Relaxed structures: P6/mmm LaZn5(10-10) on Fm-3m CaF2(111)

4 cells of LaZn5(10-10) on 7 of CaF2(111), with [1-213] along [1-21]; the film is strained by +1.5% and −2.8% in the plane and +0.7% along its normal. The learned potential PET-MAD placed the film on the substrate, for up to three pairs of terminations. DFT then relaxed up to 6 Å on each side of the interface, with the rest of the substrate held and the rest of the film rigid, and the same atoms of each slab alone.

The interface (42 Ca, 84 F, 12 La and 60 Zn atoms), relaxed in r2SCAN+rVV10:
198
Lattice="0 6.6465 0 -13.4308 -3.3233 0 0 0 46.08" pbc="T T F"
F -13.427 -3.321 6.954
F -11.508 0.002 6.954
F -7.67 0.002 6.954
F -3.833 0.002 6.954
F -9.589 3.325 6.954
F -5.752 3.325 6.954
F -1.914 3.325 6.954
Ca -11.51 -2.217 7.763
Ca -13.429 1.106 7.763
Ca -9.591 1.106 7.763
Ca -5.754 1.106 7.763
Ca -1.917 1.106 7.763
Ca -7.673 4.429 7.763
Ca -3.835 4.429 7.763
F -13.426 -1.108 8.553
F -9.589 -1.108 8.553
F -5.752 -1.108 8.553
F -11.508 2.216 8.553
F -7.67 2.216 8.553
F -3.833 2.216 8.553
F -1.914 5.539 8.553
F -11.512 -2.216 10.096
F -9.593 1.107 10.096
F -5.756 1.107 10.096
F -1.918 1.107 10.096
F -7.674 4.431 10.096
F -3.837 4.431 10.096
F 0 4.43 10.096
Ca -9.597 -1.108 10.88
Ca -5.76 -1.108 10.88
Ca -11.516 2.215 10.88
Ca -7.678 2.215 10.88
Ca -3.841 2.215 10.88
Ca -0.004 2.215 10.88
Ca -1.922 5.538 10.88
F -11.512 -0.002 11.668
F -7.675 -0.002 11.668
F -3.837 -0.002 11.668
F -9.593 3.322 11.668
F -5.756 3.322 11.668
F -1.919 3.322 11.668
F 0 6.645 11.668
F -9.593 -1.108 13.239
F -5.756 -1.108 13.239
F -11.512 2.216 13.239
F -7.675 2.216 13.239
F -3.837 2.216 13.239
F 0 2.215 13.239
F -1.919 5.539 13.239
Ca -11.512 0 14.023
Ca -7.675 0 14.023
Ca -3.837 0 14.023
Ca 0 0 14.023
Ca -9.593 3.323 14.023
Ca -5.756 3.323 14.023
Ca -1.919 3.323 14.023
F -11.512 -2.216 14.806
F -9.593 1.108 14.806
F -5.756 1.108 14.806
F -1.919 1.108 14.806
F -7.675 4.431 14.806
F -3.837 4.431 14.806
F 0 4.431 14.806
F -11.512 0 16.372
F -7.675 0 16.372
F -3.837 0 16.372
F 0 0 16.372
F -9.593 3.323 16.372
F -5.756 3.323 16.372
F -1.919 3.323 16.372
Ca -11.512 -2.216 17.156
Ca -9.593 1.108 17.156
Ca -5.756 1.108 17.156
Ca -1.919 1.108 17.156
Ca -7.675 4.431 17.156
Ca -3.837 4.431 17.156
Ca 0 4.431 17.156
F -9.593 -1.108 17.939
F -5.756 -1.108 17.939
F -11.512 2.216 17.939
F -7.675 2.216 17.939
F -3.837 2.216 17.939
F 0 2.215 17.939
F -1.919 5.539 17.939
F -11.486 -2.192 19.511
F -13.423 1.123 19.498
F -9.569 1.098 19.511
F -5.773 1.087 19.51
F -1.943 1.108 19.488
F -7.691 4.418 19.509
F -3.848 4.45 19.512
Ca -1.907 5.554 20.24
Ca -9.564 -1.106 20.308
Ca -5.781 -1.139 20.315
Ca -7.662 2.175 20.332
Ca -3.873 2.244 20.291
Ca 0 2.227 20.267
Ca -11.519 2.251 20.262
F -0.001 0.061 21.042
F -1.928 3.286 21.016
F -3.882 0.034 21.074
F -11.48 0.065 21.057
F -9.589 3.279 21.097
F -5.794 3.322 21.064
F -7.641 -0.065 21.163
F -1.869 5.491 22.467
F -9.607 -1.174 22.644
F -13.367 -1.006 22.593
F -11.642 2.35 22.632
F -7.572 2.111 22.683
F -3.918 2.407 22.683
F -5.696 -1.265 22.81
Ca -3.744 -0.041 23.31
Ca -11.533 0.153 23.337
Ca -1.889 3.328 23.343
Ca -9.712 3.308 23.395
Ca -0.03 0.105 23.477
Ca -7.721 -0.089 23.618
Ca -5.843 3.218 23.579
F -1.956 1.124 23.812
F -9.619 1.132 23.905
F -5.552 0.942 24.338
F -0.157 4.53 24.327
F -11.554 -1.892 24.368
F -7.864 4.129 24.389
F -2.978 4.913 24.682
La -1.488 4.801 26.675
La -11.56 -1.168 26.831
La -5.034 0.734 26.809
Zn -1.429 1.549 26.849
La -8.15 3.248 26.846
Zn -5.021 3.892 26.815
Zn -8.183 -0.096 26.903
Zn -11.487 2.275 26.87
Zn -13.29 -3.167 28.334
Zn -3.182 2.758 28.292
Zn -6.516 -1.377 28.434
Zn -9.892 1.051 28.379
Zn -4.01 5.033 29.043
Zn -2.388 0.435 29.059
Zn -12.413 1.235 29.122
Zn -9.06 -1.222 29.158
Zn -7.38 0.899 29.21
Zn -0.642 2.518 29.154
Zn -5.696 2.953 29.224
Zn -10.723 3.358 29.182
Zn -4.86 0.642 29.939
Zn -1.509 4.812 29.854
Zn -11.561 -1.005 29.964
Zn -8.21 3.173 29.984
La -13.259 -3.089 31.473
Zn -9.907 -2.253 31.516
La -6.532 -1.411 31.528
Zn -3.159 -0.587 31.475
Zn -13.276 0.236 31.488
La -9.892 1.083 31.502
Zn -6.527 1.913 31.516
La -3.175 2.734 31.475
Zn -11.575 -1 33.098
Zn -4.859 0.661 33.098
Zn -8.217 3.154 33.098
Zn -1.502 4.816 33.098
Zn -9.056 -1.208 33.874
Zn -2.34 0.454 33.874
Zn -7.375 0.867 33.871
Zn -12.413 1.285 33.874
Zn -0.66 2.529 33.871
Zn -5.698 2.946 33.874
Zn -10.733 3.36 33.871
Zn -4.018 5.021 33.871
Zn -13.255 -3.079 34.605
Zn -6.54 -1.418 34.605
Zn -9.898 1.075 34.605
Zn -3.182 2.737 34.605
La -11.572 -1.002 36.16
Zn -8.215 -0.173 36.195
La -4.857 0.659 36.16
Zn -1.5 1.488 36.195
Zn -11.573 2.319 36.195
La -8.214 3.152 36.16
Zn -4.858 3.981 36.195
La -1.499 4.813 36.16
Zn -13.256 -3.08 38.067
Zn -6.541 -1.419 38.067
Zn -9.898 1.074 38.067
Zn -3.183 2.736 38.067
Zn -9.095 -1.258 38.392
Zn -2.379 0.404 38.392
Zn -7.345 0.911 38.395
Zn -12.452 1.235 38.392
Zn -0.629 2.573 38.395
Zn -5.737 2.897 38.392
Zn -10.702 3.403 38.395
Zn -3.987 5.065 38.395
Zn -11.58 -1.004 39.157
Zn -4.865 0.658 39.157
Zn -8.222 3.15 39.157
Zn -1.507 4.812 39.157

The strained slab of P6/mmm LaZn5(10-10) alone (12 La and 60 Zn atoms), relaxed in r2SCAN+rVV10:
72
Lattice="0 6.6465 0 -13.4308 -3.3233 0 0 0 25.6" pbc="T T F"
La -11.586 -0.976 6.646
La -8.24 3.162 6.646
Zn -8.231 -0.151 6.684
La -4.885 0.672 6.651
Zn -1.514 1.512 6.683
Zn -11.592 2.341 6.684
Zn -4.881 3.998 6.683
La -1.511 4.838 6.652
Zn -13.267 -3.054 8.159
Zn -6.56 -1.406 8.159
Zn -9.913 1.093 8.16
Zn -3.198 2.755 8.15
Zn -9.086 -1.205 8.959
Zn -2.371 0.458 8.956
Zn -7.378 0.901 8.958
Zn -12.444 1.29 8.959
Zn -0.666 2.567 8.958
Zn -5.725 2.947 8.96
Zn -10.736 3.395 8.957
Zn -4.021 5.056 8.953
Zn -11.59 -0.981 9.743
Zn -4.873 0.679 9.748
Zn -8.23 3.173 9.743
Zn -1.516 4.837 9.748
La -13.268 -3.057 11.285
Zn -9.911 -2.228 11.305
La -6.551 -1.397 11.285
Zn -3.195 -0.566 11.305
Zn -13.268 0.265 11.305
La -9.909 1.096 11.284
Zn -6.553 1.926 11.305
La -3.194 2.758 11.283
Zn -11.589 -0.98 12.891
Zn -4.874 0.681 12.891
Zn -8.232 3.174 12.891
Zn -1.516 4.835 12.891
Zn -9.07 -1.188 13.668
Zn -2.355 0.474 13.668
Zn -7.39 0.887 13.664
Zn -12.428 1.304 13.668
Zn -0.674 2.548 13.664
Zn -5.713 2.966 13.668
Zn -10.747 3.379 13.664
Zn -4.032 5.041 13.664
Zn -13.27 -3.059 14.399
Zn -6.554 -1.398 14.399
Zn -9.912 1.095 14.399
Zn -3.196 2.756 14.399
La -11.586 -0.983 15.954
Zn -8.23 -0.154 15.989
La -4.871 0.679 15.954
Zn -1.514 1.508 15.989
Zn -11.587 2.339 15.989
La -8.229 3.171 15.954
Zn -4.872 4.001 15.989
La -1.513 4.833 15.954
Zn -13.27 -3.061 17.86
Zn -6.555 -1.399 17.86
Zn -9.913 1.094 17.86
Zn -3.197 2.755 17.86
Zn -9.109 -1.238 18.185
Zn -2.394 0.424 18.185
Zn -7.359 0.931 18.189
Zn -12.467 1.255 18.185
Zn -0.643 2.592 18.189
Zn -5.751 2.916 18.185
Zn -10.716 3.423 18.189
Zn -4.001 5.085 18.189
Zn -11.594 -0.984 18.95
Zn -4.879 0.678 18.95
Zn -8.237 3.17 18.95
Zn -1.521 4.832 18.95

The interface (42 Ca, 84 F, 12 La and 60 Zn atoms), relaxed in r2SCAN+rVV10:
198
Lattice="0 6.6465 0 -13.4308 -3.3233 0 0 0 44.8" pbc="T T F"
F -13.427 -3.321 6.542
F -11.508 0.002 6.542
F -7.67 0.002 6.542
F -3.833 0.002 6.542
F -9.589 3.325 6.542
F -5.752 3.325 6.542
F -1.914 3.325 6.542
Ca -11.51 -2.217 7.351
Ca -13.429 1.106 7.351
Ca -9.591 1.106 7.351
Ca -5.754 1.106 7.351
Ca -1.917 1.106 7.351
Ca -7.673 4.429 7.351
Ca -3.835 4.429 7.351
F -13.426 -1.108 8.142
F -9.589 -1.108 8.142
F -5.752 -1.108 8.142
F -11.508 2.216 8.142
F -7.67 2.216 8.142
F -3.833 2.216 8.142
F -1.914 5.539 8.142
F -11.512 -2.216 9.684
F -9.593 1.107 9.684
F -5.756 1.107 9.684
F -1.918 1.107 9.684
F -7.674 4.431 9.684
F -3.837 4.431 9.684
F 0 4.43 9.684
Ca -9.597 -1.108 10.468
Ca -5.76 -1.108 10.468
Ca -11.516 2.215 10.468
Ca -7.678 2.215 10.468
Ca -3.841 2.215 10.468
Ca -0.004 2.215 10.468
Ca -1.922 5.538 10.468
F -11.512 -0.002 11.256
F -7.675 -0.002 11.256
F -3.837 -0.002 11.256
F -9.593 3.322 11.256
F -5.756 3.322 11.256
F -1.919 3.322 11.256
F 0 6.645 11.256
F -9.593 -1.108 12.828
F -5.756 -1.108 12.828
F -11.512 2.216 12.828
F -7.675 2.216 12.828
F -3.837 2.216 12.828
F 0 2.215 12.828
F -1.919 5.539 12.828
Ca -11.512 0 13.611
Ca -7.675 0 13.611
Ca -3.837 0 13.611
Ca 0 0 13.611
Ca -9.593 3.323 13.611
Ca -5.756 3.323 13.611
Ca -1.919 3.323 13.611
F -11.512 -2.216 14.394
F -9.593 1.108 14.394
F -5.756 1.108 14.394
F -1.919 1.108 14.394
F -7.675 4.431 14.394
F -3.837 4.431 14.394
F 0 4.431 14.394
F -11.512 0 15.961
F -7.675 0 15.961
F -3.837 0 15.961
F 0 0 15.961
F -9.593 3.323 15.961
F -5.756 3.323 15.961
F -1.919 3.323 15.961
Ca -11.512 -2.216 16.744
Ca -9.593 1.108 16.744
Ca -5.756 1.108 16.744
Ca -1.919 1.108 16.744
Ca -7.675 4.431 16.744
Ca -3.837 4.431 16.744
Ca 0 4.431 16.744
F -9.593 -1.108 17.527
F -5.756 -1.108 17.527
F -11.512 2.216 17.527
F -7.675 2.216 17.527
F -3.837 2.216 17.527
F 0 2.215 17.527
F -1.919 5.539 17.527
F -11.518 -2.227 19.081
F -9.588 1.104 19.083
F -5.735 1.126 19.106
F -1.936 1.1 19.102
F -7.657 4.443 19.098
F -3.834 4.44 19.099
F -0.015 4.424 19.095
Ca -9.582 -1.111 19.85
Ca -5.753 -1.08 19.878
Ca -11.525 2.21 19.852
Ca -7.67 2.227 19.869
Ca -3.821 2.227 19.896
Ca -0.02 2.201 19.88
Ca -1.909 5.525 19.907
F -11.521 -0.037 20.612
F -9.598 3.301 20.626
F -7.66 0.047 20.662
F -3.828 -0.02 20.712
F -0.006 0.007 20.664
F -1.926 3.318 20.695
F -5.732 3.369 20.681
F -9.53 -1.127 22.133
F -11.557 2.167 22.146
F -3.812 2.194 22.247
F -0.059 2.198 22.238
F -7.641 2.296 22.215
F -5.825 -1.02 22.27
F -1.827 5.483 22.271
Ca -11.45 -0.067 22.895
Ca -9.636 3.291 22.948
Ca -3.861 0.014 23.024
Ca -7.707 0.084 23.034
Ca -13.372 3.293 23.038
Ca -5.781 3.424 22.979
Ca -1.898 3.292 23.097
F -11.478 -2.227 23.588
F -9.624 1.104 23.588
F -3.843 4.447 23.626
F -1.932 0.948 23.885
F -13.232 1.015 23.904
F -5.742 1.297 23.872
F -7.852 4.528 23.882
Zn -8.729 -1.81 25.935
Zn -12.407 0.734 25.946
Zn -2.076 0.019 25.957
Zn -5.588 2.135 25.96
Zn -3.84 4.415 26.037
Zn -11.381 -1.534 26.645
Zn -9.734 0.445 26.646
Zn -10.563 2.775 26.67
Zn -6.257 4.55 26.739
Zn -4.607 -0.013 26.81
Zn -3.057 2.195 26.809
Zn -8.039 2.538 26.757
Zn -13.081 3.002 26.786
Zn -1.432 4.286 26.77
Zn -7.189 0.221 26.909
Zn -0.491 1.986 26.893
Zn -12.217 -2.609 28.968
La -8.872 -1.823 28.959
Zn -5.528 -0.994 29.007
La -2.156 -0.115 29.013
La -12.234 0.708 28.961
Zn -8.889 1.493 28.964
La -5.517 2.321 29.001
Zn -2.147 3.198 29.019
Zn -7.218 0.257 30.579
Zn -0.452 1.952 30.583
Zn -10.549 2.766 30.569
Zn -3.841 4.425 30.58
Zn -11.393 -1.596 31.355
Zn -4.677 0.066 31.355
Zn -9.712 0.479 31.351
Zn -2.997 2.141 31.351
Zn -8.035 2.558 31.355
Zn -13.07 2.972 31.351
Zn -1.319 4.22 31.355
Zn -6.354 4.633 31.351
Zn -8.876 -1.805 32.127
Zn -2.16 -0.143 32.127
Zn -12.233 0.688 32.127
Zn -5.518 2.349 32.127
Zn -10.555 -0.56 33.669
La -7.196 0.274 33.675
Zn -3.84 1.102 33.669
La -0.48 1.935 33.675
La -10.553 2.766 33.675
Zn -7.197 3.595 33.669
La -3.838 4.428 33.675
Zn -0.482 5.256 33.669
Zn -8.878 -1.803 35.239
Zn -2.162 -0.141 35.239
Zn -12.235 0.69 35.239
Zn -5.52 2.351 35.239
Zn -11.378 -1.576 35.995
Zn -4.662 0.086 35.995
Zn -9.739 0.456 36.011
Zn -3.023 2.118 36.011
Zn -8.02 2.579 35.995
Zn -13.097 2.949 36.011
Zn -1.304 4.24 35.995
Zn -6.381 4.61 36.011
Zn -7.196 0.277 36.775
Zn -0.481 1.938 36.775
Zn -10.554 2.769 36.775
Zn -3.838 4.431 36.775
Zn -12.233 -2.639 38.239
Zn -5.517 -0.977 38.239
Zn -8.875 1.515 38.239
Zn -2.16 3.177 38.239
La -8.874 -1.805 38.355
La -2.159 -0.144 38.355
La -12.232 0.687 38.355
La -5.516 2.349 38.355

The strained slab of P6/mmm LaZn5(10-10) alone (12 La and 60 Zn atoms), relaxed in r2SCAN+rVV10:
72
Lattice="0 6.6465 0 -13.4308 -3.3233 0 0 0 25.6" pbc="T T F"
Zn -8.86 -1.798 6.567
Zn -2.144 -0.137 6.567
Zn -12.218 0.694 6.567
Zn -5.502 2.355 6.567
Zn -7.181 0.279 6.998
Zn -0.466 1.94 6.997
Zn -10.538 2.771 6.993
Zn -3.823 4.433 6.995
Zn -11.382 -1.583 7.323
Zn -4.666 0.079 7.322
Zn -9.695 0.479 7.322
Zn -2.98 2.141 7.322
Zn -8.024 2.571 7.323
Zn -13.053 2.972 7.322
Zn -1.309 4.233 7.322
Zn -6.337 4.633 7.322
Zn -12.217 -2.629 9.585
La -8.86 -1.798 9.587
Zn -5.501 -0.967 9.584
La -2.144 -0.136 9.587
La -12.217 0.695 9.587
Zn -8.858 1.525 9.584
La -5.502 2.356 9.587
Zn -2.143 3.187 9.584
Zn -7.18 0.278 11.165
Zn -0.465 1.94 11.165
Zn -10.538 2.771 11.165
Zn -3.823 4.433 11.165
Zn -11.379 -1.59 11.947
Zn -4.663 0.072 11.947
Zn -9.698 0.485 11.943
Zn -2.983 2.147 11.943
Zn -8.021 2.564 11.947
Zn -13.056 2.978 11.943
Zn -1.305 4.226 11.947
Zn -6.34 4.639 11.943
Zn -8.862 -1.799 12.719
Zn -2.146 -0.137 12.719
Zn -12.219 0.694 12.719
Zn -5.504 2.355 12.719
Zn -10.541 -0.554 14.261
La -7.182 0.28 14.267
Zn -3.826 1.108 14.261
La -0.466 1.941 14.267
La -10.539 2.772 14.267
Zn -7.183 3.601 14.261
La -3.824 4.434 14.267
Zn -0.468 5.262 14.261
Zn -8.864 -1.797 15.831
Zn -2.148 -0.135 15.831
Zn -12.221 0.696 15.831
Zn -5.506 2.357 15.831
Zn -11.364 -1.57 16.587
Zn -4.648 0.092 16.587
Zn -9.725 0.462 16.603
Zn -3.01 2.124 16.603
Zn -8.006 2.584 16.587
Zn -13.083 2.955 16.603
Zn -1.29 4.246 16.587
Zn -6.367 4.616 16.603
Zn -7.182 0.283 17.367
Zn -0.467 1.945 17.367
Zn -10.54 2.775 17.367
Zn -3.824 4.437 17.367
Zn -12.219 -2.633 18.831
Zn -5.503 -0.971 18.831
Zn -8.861 1.521 18.831
Zn -2.146 3.183 18.831
La -8.86 -1.799 18.947
La -2.145 -0.138 18.947
La -12.218 0.693 18.947
La -5.502 2.355 18.947

The interface (42 Ca, 84 F, 12 La and 60 Zn atoms), relaxed in r2SCAN+rVV10:
198
Lattice="0 6.6465 0 -13.4308 -3.3233 0 0 0 46.08" pbc="T T F"
F -13.427 -3.321 7.002
F -11.508 0.002 7.002
F -7.67 0.002 7.002
F -3.833 0.002 7.002
F -9.589 3.325 7.002
F -5.752 3.325 7.002
F -1.914 3.325 7.002
Ca -11.51 -2.217 7.811
Ca -13.429 1.106 7.811
Ca -9.591 1.106 7.811
Ca -5.754 1.106 7.811
Ca -1.917 1.106 7.811
Ca -7.673 4.429 7.811
Ca -3.835 4.429 7.811
F -13.426 -1.108 8.602
F -9.589 -1.108 8.602
F -5.752 -1.108 8.602
F -11.508 2.216 8.602
F -7.67 2.216 8.602
F -3.833 2.216 8.602
F -1.914 5.539 8.602
F -11.512 -2.216 10.144
F -9.593 1.107 10.144
F -5.756 1.107 10.144
F -1.918 1.107 10.144
F -7.674 4.431 10.144
F -3.837 4.431 10.144
F 0 4.43 10.144
Ca -9.597 -1.108 10.928
Ca -5.76 -1.108 10.928
Ca -11.516 2.215 10.928
Ca -7.678 2.215 10.928
Ca -3.841 2.215 10.928
Ca -0.004 2.215 10.928
Ca -1.922 5.538 10.928
F -11.512 -0.002 11.717
F -7.675 -0.002 11.717
F -3.837 -0.002 11.717
F -9.593 3.322 11.717
F -5.756 3.322 11.717
F -1.919 3.322 11.717
F 0 6.645 11.717
F -9.593 -1.108 13.288
F -5.756 -1.108 13.288
F -11.512 2.216 13.288
F -7.675 2.216 13.288
F -3.837 2.216 13.288
F 0 2.215 13.288
F -1.919 5.539 13.288
Ca -11.512 0 14.071
Ca -7.675 0 14.071
Ca -3.837 0 14.071
Ca 0 0 14.071
Ca -9.593 3.323 14.071
Ca -5.756 3.323 14.071
Ca -1.919 3.323 14.071
F -11.512 -2.216 14.854
F -9.593 1.108 14.854
F -5.756 1.108 14.854
F -1.919 1.108 14.854
F -7.675 4.431 14.854
F -3.837 4.431 14.854
F 0 4.431 14.854
F -11.512 0 16.421
F -7.675 0 16.421
F -3.837 0 16.421
F 0 0 16.421
F -9.593 3.323 16.421
F -5.756 3.323 16.421
F -1.919 3.323 16.421
Ca -11.512 -2.216 17.204
Ca -9.593 1.108 17.204
Ca -5.756 1.108 17.204
Ca -1.919 1.108 17.204
Ca -7.675 4.431 17.204
Ca -3.837 4.431 17.204
Ca 0 4.431 17.204
F -9.593 -1.108 17.988
F -5.756 -1.108 17.988
F -11.512 2.216 17.988
F -7.675 2.216 17.988
F -3.837 2.216 17.988
F 0 2.215 17.988
F -1.919 5.539 17.988
F -5.749 1.097 19.543
F -1.919 1.082 19.548
F -3.834 4.432 19.532
F -11.488 -2.198 19.55
F -13.393 1.106 19.571
F -9.603 1.117 19.553
F -7.692 4.443 19.562
Ca -13.404 -1.096 20.331
Ca -5.767 -1.12 20.334
Ca -7.673 2.243 20.309
Ca -3.835 2.201 20.304
Ca -1.908 5.523 20.323
Ca -9.569 -1.101 20.373
Ca -11.508 2.214 20.354
F -13.4 -3.266 21.096
F -3.857 -0.073 21.137
F -7.667 0.073 21.1
F -5.732 3.331 21.076
F -1.917 3.291 21.053
F -11.426 -0.026 21.209
F -9.649 3.32 21.159
F -3.852 2.172 22.581
F -7.647 2.346 22.603
F -1.753 5.451 22.611
F -5.964 -1.182 22.715
F -13.421 -0.983 22.685
F -11.638 2.153 22.736
F -9.303 -1.189 22.794
Ca -3.852 -0.023 23.423
Ca -0.035 0.061 23.419
Ca -7.6 0.195 23.436
Ca -1.959 3.283 23.396
Ca -9.611 3.325 23.494
Ca -5.683 3.287 23.456
Ca -11.536 0.02 23.566
F -3.802 4.447 23.903
F -11.486 -2.175 24.032
F -1.953 1.043 24.003
F -5.697 1.149 24.143
F -9.565 1.155 24.071
F -0.154 4.401 24.689
F -7.726 3.367 25.001
Zn -5.769 -1.315 26.247
Zn -9.513 0.598 26.247
Zn -12.37 -3.03 26.351
Zn -2.63 2.539 26.429
La -0.51 4.53 27.189
La -7.555 3.047 27.357
Zn -7.564 -0.27 27.64
Zn -0.814 1.256 27.658
Zn -10.838 2.144 27.693
Zn -4.28 3.816 27.681
La -4.146 0.475 27.843
La -10.836 -1.224 27.994
Zn -2.368 2.694 29.227
Zn -9.092 1.019 29.28
Zn -12.66 3.255 29.279
Zn -5.923 5.008 29.258
Zn -8.364 -1.369 30.001
Zn -13.357 -0.994 30.005
Zn -1.665 0.284 29.998
Zn -6.631 0.716 29.982
Zn -11.678 1.08 30.032
Zn -4.96 2.767 30.026
Zn -3.332 4.855 30.03
Zn -10.048 3.187 30.08
Zn -0.788 4.632 30.647
Zn -7.497 2.989 30.693
Zn -4.147 0.487 30.845
Zn -10.859 -1.179 30.937
Zn -12.535 0.069 32.387
La -9.179 0.901 32.387
Zn -5.82 1.731 32.387
La -2.463 2.562 32.387
La -12.536 3.393 32.387
Zn -9.178 4.223 32.387
La -5.821 5.055 32.387
Zn -2.462 5.885 32.387
Zn -10.858 -1.175 33.971
Zn -4.143 0.487 33.971
Zn -7.501 2.979 33.971
Zn -0.785 4.641 33.971
Zn -8.349 -1.391 34.706
Zn -13.37 -0.962 34.706
Zn -1.634 0.271 34.706
Zn -6.655 0.699 34.706
Zn -11.707 1.102 34.706
Zn -4.992 2.763 34.706
Zn -10.012 3.192 34.706
Zn -3.297 4.853 34.706
Zn -9.184 0.899 35.473
Zn -2.469 2.561 35.473
Zn -12.542 3.392 35.473
Zn -5.826 5.053 35.473
Zn -7.503 -0.346 36.961
Zn -0.787 1.315 36.961
Zn -10.86 2.146 36.961
Zn -4.145 3.808 36.961
La -10.86 -1.178 37.116
La -4.145 0.484 37.116
La -7.503 2.976 37.116
La -0.787 4.638 37.116
Zn -9.182 0.9 38.814
Zn -2.467 2.561 38.814
Zn -12.54 3.392 38.814
Zn -5.824 5.054 38.814
Zn -8.357 -1.458 39.164
Zn -13.362 -0.899 39.165
Zn -1.642 0.204 39.164
Zn -6.647 0.763 39.165
Zn -11.715 1.034 39.164
Zn -5 2.696 39.164
Zn -10.005 3.255 39.165
Zn -3.289 4.917 39.165

The strained slab of P6/mmm LaZn5(10-10) alone (12 La and 60 Zn atoms), relaxed in r2SCAN+rVV10:
72
Lattice="0 6.6465 0 -13.4308 -3.3233 0 0 0 25.92" pbc="T T F"
Zn -9.111 0.914 6.434
Zn -2.396 2.577 6.43
Zn -12.472 3.408 6.428
Zn -5.752 5.069 6.429
Zn -7.431 -0.328 7.918
Zn -0.718 1.334 7.919
Zn -10.793 2.163 7.918
Zn -4.076 3.825 7.919
La -10.796 -1.16 7.954
La -4.08 0.504 7.954
La -7.436 2.996 7.954
La -0.721 4.657 7.954
Zn -9.114 0.917 9.521
Zn -2.398 2.579 9.521
Zn -12.472 3.41 9.522
Zn -5.756 5.072 9.522
Zn -8.281 -1.375 10.245
Zn -13.304 -0.942 10.247
Zn -1.566 0.287 10.246
Zn -6.589 0.72 10.246
Zn -11.638 1.117 10.246
Zn -4.923 2.779 10.246
Zn -9.946 3.212 10.245
Zn -3.231 4.874 10.245
Zn -10.792 -1.159 11.035
Zn -4.077 0.503 11.035
Zn -7.434 2.996 11.036
Zn -0.719 4.658 11.035
Zn -12.47 0.088 12.627
La -9.113 0.92 12.627
Zn -5.755 1.75 12.627
La -2.398 2.581 12.627
La -12.471 3.412 12.627
Zn -9.112 4.242 12.627
La -5.756 5.074 12.627
Zn -2.397 5.904 12.627
Zn -10.793 -1.156 14.211
Zn -4.078 0.506 14.211
Zn -7.436 2.998 14.211
Zn -0.72 4.66 14.211
Zn -8.284 -1.372 14.946
Zn -13.305 -0.944 14.946
Zn -1.569 0.29 14.946
Zn -6.589 0.718 14.946
Zn -11.642 1.121 14.946
Zn -4.926 2.782 14.946
Zn -9.947 3.211 14.946
Zn -3.232 4.872 14.946
Zn -9.119 0.918 15.713
Zn -2.403 2.58 15.713
Zn -12.476 3.411 15.713
Zn -5.761 5.072 15.713
Zn -7.437 -0.327 17.201
Zn -0.722 1.334 17.201
Zn -10.795 2.165 17.201
Zn -4.08 3.827 17.201
La -10.795 -1.159 17.356
La -4.08 0.503 17.356
La -7.437 2.995 17.356
La -0.722 4.657 17.356
Zn -9.117 0.919 19.054
Zn -2.401 2.58 19.054
Zn -12.475 3.411 19.054
Zn -5.759 5.073 19.054
Zn -8.292 -1.439 19.404
Zn -13.297 -0.88 19.404
Zn -1.577 0.223 19.404
Zn -6.582 0.782 19.404
Zn -11.65 1.053 19.404
Zn -4.934 2.715 19.404
Zn -9.94 3.274 19.404
Zn -3.224 4.936 19.404
